Relaxed surfaces of Ba4CaSb3O12 (Im-3m)

Miller indices refer to the conventional cell with roughly a = 8.4 Å. A slab's termination, or an adsorbate's site, needn't be the most stable one. Unless it was free, the lattice is the bulk crystal's, which may come from another functional.

A (210) slab (24 Ba, 6 Ca, 72 O and 18 Sb atoms), relaxed in r2SCAN:
120
Lattice="8.3957 0 0 0 18.7733 0 0 0 27.064" pbc="T T F"
O 8.212 7.475 8.119
Ba 6.46 2.973 8.218
Ba 6.429 12.315 8.283
O 0.028 16.975 8.299
O 8.039 4.654 8.826
Sb 0 9.243 8.796
O 6.371 9.658 8.75
O 6.464 0.145 8.883
Sb 4.044 0.205 8.897
Ca 4.135 9.487 8.946
O 4.358 4.651 9.049
O 1.988 9.127 9
O 4.427 14.114 9.011
O 8.267 14.075 9.102
Sb 0.005 18.657 9.147
O 2.021 18.646 9.175
Ba 1.745 6.147 9.26
Ba 2.049 15.774 9.578
O 0.053 1.708 9.708
Ba 6.389 6.452 9.713
Ba 6.351 15.951 9.806
O 4.289 11.419 9.943
O 8.336 11.367 9.956
O 4.198 1.825 10.052
O 4.274 17.758 10.378
Sb 4.196 13.195 10.709
Ca 0.057 3.685 10.754
Sb 4.199 3.794 10.773
O 4.316 8.285 10.756
O 8.254 8.55 10.777
Sb 0.063 13.162 10.773
O 2.123 13.226 10.799
O 6.124 3.607 10.926
O 6.317 13.144 10.869
O 2.298 3.79 10.96
O 8.32 17.962 10.996
O 8.393 5.822 11.626
Ba 2.037 10.345 11.561
Ba 6.326 10.341 11.636
O 4.19 14.849 11.691
O 0.045 15.108 11.674
Ba 2.081 1.003 11.775
Ba 6.272 0.955 11.776
O 4.286 5.603 11.797
Sb 0.001 7.513 12.528
O 2.108 7.54 12.496
Sb 4.19 7.503 12.493
O 0.072 12.381 12.528
Ca 4.186 16.896 12.549
O 6.3 7.511 12.597
O 4.172 12.227 12.581
O 4.208 2.839 12.739
O 6.471 16.882 12.657
Sb 8.391 16.895 12.714
O 1.912 16.964 12.685
O 8.368 2.609 12.791
O 4.163 9.424 13.332
Ba 2.126 4.721 13.536
Ba 6.324 4.666 13.528
O 0.026 9.206 13.467
Ba 2.115 14.089 13.539
Ba 6.312 14.071 13.525
O 4.224 0.181 13.597
O 8.361 18.736 13.732
O 0.01 6.548 14.325
O 4.17 6.778 14.273
Sb 4.193 11.265 14.35
O 6.11 11.196 14.379
O 2.273 11.278 14.407
O 2.102 1.876 14.467
Sb 4.199 1.874 14.536
Ca 8.384 11.264 14.515
O 4.27 15.779 14.536
O 8.37 15.933 14.483
O 6.306 1.846 14.568
Sb 8.388 1.883 14.571
O 0.088 3.784 15.267
Ba 2.074 8.432 15.288
Ba 6.279 8.384 15.289
O 4.195 3.565 15.438
O 4.243 13.052 15.39
O 8.388 13.311 15.373
Ba 2.128 17.819 15.428
Ba 6.235 17.815 15.503
O 6.496 5.596 16.104
O 1.927 5.78 16.138
O 4.122 10.198 16.068
O 2.119 15.016 16.195
O 4.056 0.836 16.287
O 0.118 1.101 16.308
Sb 0.001 5.593 16.291
Ca 4.255 5.702 16.31
O 6.32 14.934 16.265
Sb 4.26 14.998 16.291
Sb 8.394 14.965 16.355
O 0.076 10.402 16.686
O 0.001 7.562 17.012
O 0.091 16.741 17.121
O 4.138 16.793 17.108
Ba 2.154 12.209 17.258
Ba 2.192 2.935 17.351
O 4.25 7.679 17.356
Ba 6.247 12.386 17.486
Ba 5.943 3.24 17.804
Sb 4.203 9.503 17.917
O 6.219 9.514 17.889
O 0.16 4.736 18.015
O 4.069 14.085 17.962
O 6.186 0.26 18.064
O 0.229 14.046 18.053
Ca 8.332 18.673 18.118
O 3.841 4.733 18.238
O 2.266 9.242 18.181
Sb 8.242 9.181 18.167
Sb 4.198 0.144 18.268
O 2.173 18.502 18.314
Ba 2.262 6.414 18.846
O 4.226 11.185 18.765
Ba 2.231 15.845 18.781
O 4.014 1.912 18.945
